Relaxed structures from a DFT study of the etch step (*O)2(*SiCl)SiCl + HCl(g) → (*O)2SiCl2 + *SiHCl (HCl breaking the Si-Si dimer bond; O inserted in two of its back bonds) on Si(100)-(2×1), with one Cl on each dimer atom

They can include metastable forms and reference structures, such as a clean host or a free molecule. Learned potentials proposed many of the starting structures, and made any amorphous part.

A slab (Cl8H16O2Si56), relaxed in r2SCAN+rVV10 with the first 32 atoms held:
82
Lattice="10.8715 0 0 0 10.8715 0 0 0 22.5" pbc="T T F"
H 0.805 0.805 6.004
H 6.24 0.804 6
H 1.913 1.913 6.004
H 7.35 1.914 6
H 3.523 3.523 6.004
H 8.958 3.522 6
H 4.63 4.63 6.004
H 10.068 4.632 6
H 0.804 6.24 6
H 6.241 6.241 6.004
H 1.914 7.35 6
H 7.348 7.348 6.004
H 3.522 8.958 6
H 8.959 8.959 6.004
H 4.632 10.068 6
H 10.066 10.066 6.004
Si 0 0 6.927
Si 5.436 0 6.927
Si 2.718 2.718 6.927
Si 8.154 2.718 6.927
Si 0 5.436 6.927
Si 5.436 5.436 6.927
Si 2.718 8.154 6.927
Si 8.154 8.154 6.927
Si 4.077 1.359 8.286
Si 9.513 1.359 8.286
Si 1.359 4.077 8.286
Si 6.795 4.077 8.286
Si 4.077 6.795 8.286
Si 9.513 6.795 8.286
Si 1.359 9.513 8.286
Si 6.795 9.513 8.286
Si 8.129 0.024 9.643
Si 5.447 2.707 9.641
Si 10.852 2.736 9.643
Si 8.167 5.417 9.647
Si 2.699 5.455 9.639
Si 0.037 8.116 9.637
Si 5.418 8.174 9.642
Si 2.736 10.86 9.647
Si 1.361 1.372 10.943
Si 4.069 4.084 10.933
Si 6.783 6.792 10.941
Si 9.525 9.5 10.892
Si 6.78 1.373 11.066
Si 9.503 4.064 11.068
Si 1.374 6.779 11.084
Si 4.09 9.525 11.066
Si 8.174 8.156 12.228
Si 10.869 10.851 12.228
Si 2.719 2.745 12.278
Si 5.41 5.434 12.275
Si 5.431 0.026 12.475
Si 8.128 2.722 12.474
Si 10.869 5.409 12.46
Si 2.745 8.159 12.456
Si 9.492 1.206 13.68
Si 3.997 1.437 13.749
Si 1.236 3.848 13.739
Si 6.717 4.156 13.747
Si 9.462 6.84 13.693
Si 4.303 6.916 13.732
Si 6.944 9.529 13.68
Si 1.313 9.563 13.693
Si 2.186 0.48 14.934
Si 0.357 2.048 14.898
Si 7.673 5.966 14.934
Si 6.101 7.791 14.897
Si 10.42 8.605 14.901
Si 8.716 10.305 14.947
Si 5.052 3.103 15.044
O 1.948 4.434 15.101
O 3.696 6.202 15.083
Si 3.42 4.734 15.695
Cl 5.884 2.272 16.737
Cl 10.756 2.647 16.808
Cl 0.1 8.053 16.805
Cl 5.497 8.26 16.807
Cl 2.676 0.027 16.881
Cl 8.126 5.476 16.88
Cl 8.321 10.699 16.923
Cl 3.342 4.828 17.713

A slab (Cl8H16O2Si56), relaxed in r2SCAN+rVV10 with the first 32 atoms held:
82
Lattice="10.8715 0 0 0 10.8715 0 0 0 27.5" pbc="T T F"
H 0.805 0.805 6.004
H 6.24 0.804 6
H 1.913 1.913 6.004
H 7.35 1.914 6
H 3.523 3.523 6.004
H 8.958 3.522 6
H 4.63 4.63 6.004
H 10.068 4.632 6
H 0.804 6.24 6
H 6.241 6.241 6.004
H 1.914 7.35 6
H 7.348 7.348 6.004
H 3.522 8.958 6
H 8.959 8.959 6.004
H 4.632 10.068 6
H 10.066 10.066 6.004
Si 0 0 6.927
Si 5.436 0 6.927
Si 2.718 2.718 6.927
Si 8.154 2.718 6.927
Si 0 5.436 6.927
Si 5.436 5.436 6.927
Si 2.718 8.154 6.927
Si 8.154 8.154 6.927
Si 4.077 1.359 8.286
Si 9.513 1.359 8.286
Si 1.359 4.077 8.286
Si 6.795 4.077 8.286
Si 4.077 6.795 8.286
Si 9.513 6.795 8.286
Si 1.359 9.513 8.286
Si 6.795 9.513 8.286
Si 8.129 0.024 9.643
Si 5.446 2.707 9.641
Si 10.852 2.736 9.643
Si 8.167 5.417 9.647
Si 2.699 5.455 9.639
Si 0.037 8.116 9.637
Si 5.418 8.174 9.643
Si 2.736 10.86 9.647
Si 1.361 1.372 10.943
Si 4.069 4.084 10.933
Si 6.782 6.792 10.942
Si 9.525 9.5 10.892
Si 6.78 1.374 11.066
Si 9.503 4.064 11.068
Si 1.374 6.779 11.084
Si 4.09 9.525 11.066
Si 8.173 8.156 12.228
Si 10.868 10.851 12.228
Si 2.719 2.745 12.278
Si 5.409 5.434 12.275
Si 5.431 0.027 12.475
Si 8.127 2.722 12.474
Si 10.87 5.409 12.461
Si 2.745 8.159 12.456
Si 9.492 1.206 13.68
Si 3.997 1.437 13.749
Si 1.237 3.847 13.739
Si 6.717 4.156 13.747
Si 9.462 6.841 13.693
Si 4.302 6.916 13.732
Si 6.944 9.529 13.68
Si 1.313 9.563 13.694
Si 2.186 0.48 14.935
Si 0.357 2.048 14.898
Si 7.673 5.966 14.934
Si 6.101 7.791 14.897
Si 10.42 8.605 14.901
Si 8.716 10.305 14.947
Si 5.053 3.103 15.044
O 1.949 4.433 15.102
O 3.695 6.202 15.083
Si 3.42 4.734 15.695
Cl 5.885 2.271 16.736
Cl 10.755 2.647 16.808
Cl 0.1 8.053 16.805
Cl 5.496 8.26 16.806
Cl 2.676 0.029 16.881
Cl 8.125 5.476 16.88
Cl 8.321 10.698 16.923
Cl 3.344 4.828 17.713

A slab (Cl9H17O2Si56), relaxed in r2SCAN+rVV10 with the first 32 atoms held:
84
Lattice="10.8715 0 0 0 10.8715 0 0 0 27.5" pbc="T T F"
H 0.805 0.805 6.004
H 6.24 0.804 6
H 1.913 1.913 6.004
H 7.35 1.914 6
H 3.523 3.523 6.004
H 8.958 3.522 6
H 4.63 4.63 6.004
H 10.068 4.632 6
H 0.804 6.24 6
H 6.241 6.241 6.004
H 1.914 7.35 6
H 7.348 7.348 6.004
H 3.522 8.958 6
H 8.959 8.959 6.004
H 4.632 10.068 6
H 10.066 10.066 6.004
Si 0 0 6.927
Si 5.436 0 6.927
Si 2.718 2.718 6.927
Si 8.154 2.718 6.927
Si 0 5.436 6.927
Si 5.436 5.436 6.927
Si 2.718 8.154 6.927
Si 8.154 8.154 6.927
Si 4.077 1.359 8.286
Si 9.513 1.359 8.286
Si 1.359 4.077 8.286
Si 6.795 4.077 8.286
Si 4.077 6.795 8.286
Si 9.513 6.795 8.286
Si 1.359 9.513 8.286
Si 6.795 9.513 8.286
Si 8.129 0.024 9.643
Si 5.447 2.707 9.641
Si 10.852 2.735 9.643
Si 8.167 5.417 9.647
Si 2.698 5.455 9.639
Si 0.038 8.116 9.638
Si 5.418 8.174 9.643
Si 2.736 10.86 9.647
Si 1.362 1.371 10.943
Si 4.069 4.084 10.933
Si 6.783 6.792 10.942
Si 9.525 9.5 10.892
Si 6.78 1.373 11.066
Si 9.502 4.064 11.067
Si 1.375 6.779 11.084
Si 4.09 9.524 11.067
Si 8.174 8.156 12.228
Si 10.869 10.851 12.228
Si 2.719 2.745 12.278
Si 5.408 5.435 12.276
Si 5.432 0.025 12.475
Si 8.129 2.721 12.473
Si 10.869 5.408 12.459
Si 2.745 8.159 12.457
Si 9.493 1.206 13.68
Si 3.996 1.435 13.748
Si 1.234 3.847 13.739
Si 6.72 4.157 13.745
Si 9.464 6.841 13.693
Si 4.304 6.918 13.733
Si 6.945 9.529 13.681
Si 1.313 9.563 13.695
Si 2.185 0.48 14.938
Si 0.357 2.049 14.901
Si 7.676 5.966 14.933
Si 6.103 7.79 14.899
Si 10.421 8.604 14.904
Si 8.717 10.305 14.947
Si 5.047 3.11 15.034
O 1.945 4.44 15.099
O 3.696 6.205 15.085
Si 3.415 4.738 15.694
Cl 5.876 2.271 16.738
Cl 10.754 2.65 16.809
Cl 0.098 8.052 16.807
Cl 5.503 8.251 16.81
Cl 2.679 0.029 16.882
Cl 8.121 5.472 16.879
Cl 8.317 10.704 16.921
Cl 3.349 4.823 17.711
H 6.128 3.847 18.782
Cl 6.398 4.322 19.944

A slab (Cl9H17O2Si56), relaxed in r2SCAN+rVV10 with the first 32 atoms held:
84
Lattice="10.8715 0 0 0 10.8715 0 0 0 27.5" pbc="T T F"
H 0.805 0.805 6.004
H 6.24 0.804 6
H 1.913 1.913 6.004
H 7.35 1.914 6
H 3.523 3.523 6.004
H 8.958 3.522 6
H 4.63 4.63 6.004
H 10.068 4.632 6
H 0.804 6.24 6
H 6.241 6.241 6.004
H 1.914 7.35 6
H 7.348 7.348 6.004
H 3.522 8.958 6
H 8.959 8.959 6.004
H 4.632 10.068 6
H 10.066 10.066 6.004
Si 0 0 6.927
Si 5.436 0 6.927
Si 2.718 2.718 6.927
Si 8.154 2.718 6.927
Si 0 5.436 6.927
Si 5.436 5.436 6.927
Si 2.718 8.154 6.927
Si 8.154 8.154 6.927
Si 4.077 1.359 8.286
Si 9.513 1.359 8.286
Si 1.359 4.077 8.286
Si 6.795 4.077 8.286
Si 4.077 6.795 8.286
Si 9.513 6.795 8.286
Si 1.359 9.513 8.286
Si 6.795 9.513 8.286
Si 8.129 0.024 9.643
Si 5.447 2.707 9.641
Si 10.851 2.736 9.643
Si 8.166 5.417 9.647
Si 2.698 5.455 9.639
Si 0.037 8.116 9.637
Si 5.418 8.174 9.643
Si 2.736 10.86 9.647
Si 1.361 1.371 10.942
Si 4.069 4.085 10.933
Si 6.782 6.792 10.943
Si 9.525 9.5 10.892
Si 6.78 1.374 11.066
Si 9.501 4.064 11.067
Si 1.374 6.779 11.084
Si 4.089 9.525 11.066
Si 8.174 8.156 12.228
Si 10.868 10.851 12.228
Si 2.718 2.746 12.277
Si 5.408 5.434 12.278
Si 5.432 0.026 12.474
Si 8.128 2.722 12.475
Si 10.866 5.41 12.459
Si 2.745 8.159 12.457
Si 9.494 1.207 13.681
Si 3.996 1.435 13.746
Si 1.233 3.848 13.736
Si 6.719 4.157 13.749
Si 9.462 6.841 13.695
Si 4.304 6.92 13.734
Si 6.945 9.53 13.68
Si 1.312 9.562 13.693
Si 2.186 0.479 14.933
Si 0.36 2.049 14.9
Si 7.674 5.967 14.938
Si 6.102 7.794 14.9
Si 10.42 8.606 14.904
Si 8.716 10.308 14.947
Si 5.043 3.109 15.037
O 1.944 4.448 15.092
O 3.698 6.21 15.088
Si 3.413 4.741 15.692
Cl 5.869 2.281 16.746
Cl 10.772 2.645 16.813
Cl 0.099 8.057 16.808
Cl 5.498 8.263 16.808
Cl 2.678 0.033 16.88
Cl 8.126 5.473 16.882
Cl 8.316 10.709 16.92
Cl 3.337 4.818 17.71
H 4.184 2.036 18.769
Cl 3.785 1.793 19.964

A slab (Cl9H17O2Si56), relaxed in r2SCAN+rVV10 with the first 32 atoms held:
84
Lattice="10.8715 0 0 0 10.8715 0 0 0 27.5" pbc="T T F"
H 0.805 0.805 6.004
H 6.24 0.804 6
H 1.913 1.913 6.004
H 7.35 1.914 6
H 3.523 3.523 6.004
H 8.958 3.522 6
H 4.63 4.63 6.004
H 10.068 4.632 6
H 0.804 6.24 6
H 6.241 6.241 6.004
H 1.914 7.35 6
H 7.348 7.348 6.004
H 3.522 8.958 6
H 8.959 8.959 6.004
H 4.632 10.068 6
H 10.066 10.066 6.004
Si 0 0 6.927
Si 5.436 0 6.927
Si 2.718 2.718 6.927
Si 8.154 2.718 6.927
Si 0 5.436 6.927
Si 5.436 5.436 6.927
Si 2.718 8.154 6.927
Si 8.154 8.154 6.927
Si 4.077 1.359 8.286
Si 9.513 1.359 8.286
Si 1.359 4.077 8.286
Si 6.795 4.077 8.286
Si 4.077 6.795 8.286
Si 9.513 6.795 8.286
Si 1.359 9.513 8.286
Si 6.795 9.513 8.286
Si 8.14 0.017 9.643
Si 5.446 2.699 9.649
Si 10.869 2.716 9.642
Si 8.166 5.42 9.615
Si 2.697 5.459 9.635
Si 0.035 8.124 9.645
Si 5.404 8.177 9.63
Si 2.729 0.006 9.684
Si 4.066 4.095 10.932
Si 6.815 6.823 10.89
Si 9.544 9.522 10.92
Si 1.383 1.424 11.025
Si 9.472 4.032 11.001
Si 6.779 1.342 11.066
Si 1.373 6.78 11.083
Si 4.064 9.479 11.082
Si 5.487 5.432 12.192
Si 8.146 8.19 12.224
Si 0.038 10.842 12.285
Si 8.158 2.686 12.446
Si 2.707 2.88 12.391
Si 10.791 5.403 12.356
Si 2.746 8.103 12.529
Si 5.412 10.853 12.454
Si 9.421 6.816 13.624
Si 9.55 1.24 13.718
Si 3.981 1.403 13.691
Si 6.736 4.114 13.669
Si 4.358 6.779 13.719
Si 6.907 9.514 13.733
Si 1.141 4.057 13.826
Si 1.307 9.515 13.796
O 3.853 5.622 14.813
Si 7.686 5.88 14.891
Si 6.121 7.708 14.943
Si 10.318 8.55 14.893
Si 2.201 0.496 14.952
Si 0.423 2.136 14.955
Si 5.301 2.807 14.994
Si 8.725 10.322 14.964
O 1.399 5.135 15.079
H 4.445 3.579 15.9
Si 2.656 5.724 15.893
Cl 6.464 1.664 16.24
Cl 2.551 7.688 16.379
Cl 8.105 5.23 16.799
Cl 10.367 7.872 16.844
Cl 2.762 0.165 16.911
Cl 10.813 2.639 16.892
Cl 5.791 8.142 16.929
Cl 8.619 10.598 17.005
Cl 2.949 4.722 17.617

A slab (Cl9H17O2Si56), relaxed in r2SCAN+rVV10 with the first 32 atoms held:
84
Lattice="10.8715 0 0 0 10.8715 0 0 0 27.5" pbc="T T F"
H 0.805 0.805 6.004
H 6.24 0.804 6
H 1.913 1.913 6.004
H 7.35 1.914 6
H 3.523 3.523 6.004
H 8.958 3.522 6
H 4.63 4.63 6.004
H 10.068 4.632 6
H 0.804 6.24 6
H 6.241 6.241 6.004
H 1.914 7.35 6
H 7.348 7.348 6.004
H 3.522 8.958 6
H 8.959 8.959 6.004
H 4.632 10.068 6
H 10.066 10.066 6.004
Si 0 0 6.927
Si 5.436 0 6.927
Si 2.718 2.718 6.927
Si 8.154 2.718 6.927
Si 0 5.436 6.927
Si 5.436 5.436 6.927
Si 2.718 8.154 6.927
Si 8.154 8.154 6.927
Si 4.077 1.359 8.286
Si 9.513 1.359 8.286
Si 1.359 4.077 8.286
Si 6.795 4.077 8.286
Si 4.077 6.795 8.286
Si 9.513 6.795 8.286
Si 1.359 9.513 8.286
Si 6.795 9.513 8.286
Si 8.14 0.019 9.641
Si 5.445 2.703 9.645
Si 8.166 5.421 9.617
Si 2.697 5.457 9.642
Si 0.038 8.121 9.642
Si 5.406 8.167 9.629
Si 2.724 0.008 9.673
Si 10.866 2.723 9.653
Si 4.068 4.088 10.94
Si 6.806 6.806 10.902
Si 9.547 9.521 10.91
Si 1.393 1.424 11.025
Si 9.478 4.057 11.019
Si 6.781 1.354 11.057
Si 1.368 6.779 11.09
Si 4.045 9.468 11.055
Si 5.463 5.432 12.221
Si 8.164 8.171 12.209
Si 0.035 10.849 12.274
Si 8.139 2.722 12.447
Si 2.74 2.848 12.406
Si 10.809 5.412 12.399
Si 5.41 10.827 12.395
Si 2.72 8.123 12.528
Si 4.011 1.32 13.685
Si 9.567 1.294 13.678
Si 6.708 4.116 13.716
Si 4.36 6.85 13.714
Si 9.421 6.831 13.665
Si 6.918 9.532 13.659
Si 1.198 4.056 13.845
Si 1.273 9.521 13.809
Si 0.441 2.145 14.949
O 3.9 5.822 14.927
Si 7.665 5.909 14.911
Si 6.134 7.768 14.911
Si 10.251 8.626 14.923
Si 8.668 10.415 14.891
Si 2.198 0.482 14.952
Si 5.175 2.842 14.987
O 1.487 5.107 15.106
H 4.011 3.631 15.402
Si 2.685 5.744 15.976
Cl 2.363 7.642 16.582
Cl 6.004 2.171 16.731
Cl 8.104 5.324 16.834
Cl 2.73 0.145 16.916
Cl 10.812 2.63 16.886
Cl 10.203 8.119 16.921
Cl 5.687 8.215 16.869
Cl 8.305 10.821 16.867
Cl 3.087 4.662 17.629

A slab (Cl9H17O2Si56), relaxed in r2SCAN+rVV10 with the first 32 atoms held:
84
Lattice="10.8715 0 0 0 10.8715 0 0 0 27.5" pbc="T T F"
H 0.805 0.805 6.004
H 6.24 0.804 6
H 1.913 1.913 6.004
H 7.35 1.914 6
H 3.523 3.523 6.004
H 8.958 3.522 6
H 4.63 4.63 6.004
H 10.068 4.632 6
H 0.804 6.24 6
H 6.241 6.241 6.004
H 7.348 7.348 6.004
H 1.914 7.35 6
H 3.522 8.958 6
H 8.959 8.959 6.004
H 4.632 10.068 6
H 10.066 10.066 6.004
Si 0 0 6.927
Si 5.436 0 6.927
Si 2.718 2.718 6.927
Si 8.154 2.718 6.927
Si 0 5.436 6.927
Si 5.436 5.436 6.927
Si 2.718 8.154 6.927
Si 8.154 8.154 6.927
Si 4.077 1.359 8.286
Si 9.513 1.359 8.286
Si 1.359 4.077 8.286
Si 6.795 4.077 8.286
Si 4.077 6.795 8.286
Si 9.513 6.795 8.286
Si 1.359 9.513 8.286
Si 6.795 9.513 8.286
Si 8.139 0.017 9.643
Si 10.87 2.714 9.64
Si 8.167 5.419 9.614
Si 2.697 5.46 9.635
Si 0.035 8.125 9.645
Si 5.404 8.178 9.63
Si 2.731 0.005 9.685
Si 5.446 2.699 9.65
Si 4.065 4.096 10.931
Si 6.815 6.823 10.89
Si 9.546 9.523 10.92
Si 1.385 1.423 11.025
Si 9.471 4.029 10.997
Si 6.778 1.341 11.067
Si 1.374 6.78 11.083
Si 4.065 9.479 11.086
Si 5.488 5.433 12.189
Si 8.147 8.19 12.224
Si 10.79 5.4 12.349
Si 0.041 10.842 12.286
Si 8.16 2.684 12.444
Si 2.706 2.882 12.392
Si 2.749 8.1 12.531
Si 5.411 10.858 12.46
Si 9.426 6.816 13.619
Si 9.554 1.239 13.719
Si 3.983 1.414 13.699
Si 6.742 4.119 13.663
Si 4.361 6.772 13.723
Si 6.909 9.515 13.734
Si 1.14 4.059 13.822
Si 1.315 9.516 13.796
O 3.855 5.608 14.812
Si 7.692 5.882 14.886
Si 6.125 7.705 14.942
Si 10.329 8.544 14.89
Si 2.204 0.499 14.956
Si 0.425 2.137 14.957
Si 5.317 2.814 14.998
Si 8.734 10.315 14.961
O 1.394 5.147 15.068
H 4.494 3.582 15.936
Si 2.655 5.719 15.888
Cl 6.5 1.647 16.204
Cl 2.567 7.682 16.382
Cl 8.107 5.223 16.792
Cl 10.379 7.856 16.837
Cl 2.766 0.165 16.915
Cl 10.809 2.64 16.891
Cl 5.801 8.14 16.929
Cl 8.636 10.585 17.005
Cl 2.928 4.703 17.606
